Relaxed surfaces of LaNi3Ge2 (P63/mmc)

Miller indices refer to the conventional cell with roughly a = 4.1 Å, c = 13.7 Å. A slab's termination, or an adsorbate's site, needn't be the most stable one. Unless it was free, the lattice is the bulk crystal's, which may come from another functional.

A (0001) slab with La beyond the crystal's formula (4 Ge, 3 La and 6 Ni atoms), relaxed in r2SCAN:
13
Lattice="4.0325 0 0 -2.0163 3.4923 0 0 0 29.4179" pbc="T T F"
La 0 0 7.988
Ge 0 2.328 9.876
Ni 2.016 1.164 10.255
Ni 0 0 11.274
Ni 0 2.328 12.256
Ge 2.016 1.164 12.637
La 0 0 14.709
Ge 2.016 1.164 16.781
Ni 0 2.328 17.162
Ni 0 0 18.144
Ni 2.016 1.164 19.163
Ge 0 2.328 19.541
La 0 0 21.43

A (0001) slab (8 Ge, 4 La and 12 Ni atoms), relaxed in r2SCAN:
24
Lattice="4.0325 0 0 0 6.9846 0 0 0 29.4179" pbc="T T F"
La 0 6.933 8.21
Ge 2.016 1.421 9.751
Ge 0 4.529 9.949
Ni 2.016 5.867 10.089
Ni 0 2.285 10.418
Ni 0 6.891 11.218
Ni 2.016 3.564 11.272
Ni 2.016 1.172 12.146
Ni 0 4.628 12.346
Ge 2.016 5.833 12.535
Ge 0 2.293 12.719
La 2.016 3.477 14.7
La 0 6.97 14.718
Ge 2.016 5.786 16.699
Ge 0 2.341 16.883
Ni 2.016 1.136 17.072
Ni 0 4.665 17.272
Ni 0 0.072 18.146
Ni 2.016 3.399 18.2
Ni 2.016 5.778 19
Ni 0 2.374 19.329
Ge 2.016 1.036 19.469
Ge 0 4.914 19.667
La 2.016 3.441 21.207

A (0001) slab with Ni2 beyond the crystal's formula (8 Ge, 4 La and 14 Ni atoms), relaxed in r2SCAN:
26
Lattice="4.0325 0 0 0 6.9846 0 0 0 29.4179" pbc="T T F"
La 2.016 3.133 8.179
Ni 0 0.183 9.042
Ge 2.016 5.931 9.476
Ni 0 4.75 10.049
Ge 0 2.313 10.128
Ni 2.016 1.086 10.311
Ni 2.016 3.459 11.233
Ni 0 0.082 11.499
Ni 2.016 5.799 11.989
Ni 0 2.36 12.467
Ge 0 4.689 12.517
Ge 2.016 1.135 12.679
La 2.016 3.532 14.709
La 0 6.958 14.709
Ge 2.016 1.135 16.739
Ge 0 4.689 16.901
Ni 0 2.36 16.951
Ni 2.016 5.799 17.429
Ni 0 0.082 17.918
Ni 2.016 3.459 18.184
Ni 2.016 1.086 19.107
Ge 0 2.313 19.29
Ni 0 4.75 19.369
Ge 2.016 5.931 19.942
Ni 0 0.183 20.376
La 2.016 3.133 21.239

A (0001) slab with LaNi3 beyond the crystal's formula (10 Ge, 6 La and 18 Ni atoms), relaxed in r2SCAN:
34
Lattice="4.0325 0 0 0 6.9846 0 0 0 32.1602" pbc="T T F"
La 0 4.744 7.084
Ge 2.016 1.201 7.717
Ni 0 2.268 8.229
Ni 2.016 5.938 8.397
Ni 2.016 3.462 9.124
Ni 0 0.043 9.31
Ni 0 4.671 9.966
Ni 2.016 1.154 10.186
Ge 0 2.364 10.548
Ge 2.016 5.781 10.654
La 0 0.026 12.623
La 2.016 3.464 12.64
Ge 0 2.33 14.728
Ge 2.016 5.817 14.724
Ni 2.016 1.158 15.061
Ni 0 4.66 15.053
Ni 0 0 16.08
Ni 2.016 3.492 16.08
Ni 0 2.325 17.107
Ni 2.016 5.827 17.1
Ge 2.016 1.167 17.436
Ge 0 4.655 17.432
La 2.016 3.521 19.52
La 0 6.958 19.537
Ge 2.016 1.204 21.506
Ge 0 4.621 21.613
Ni 2.016 5.831 21.975
Ni 0 2.313 22.194
Ni 0 6.941 22.85
Ni 2.016 3.522 23.037
Ni 2.016 1.046 23.763
Ni 0 4.716 23.931
Ge 2.016 5.784 24.443
La 0 2.24 25.077
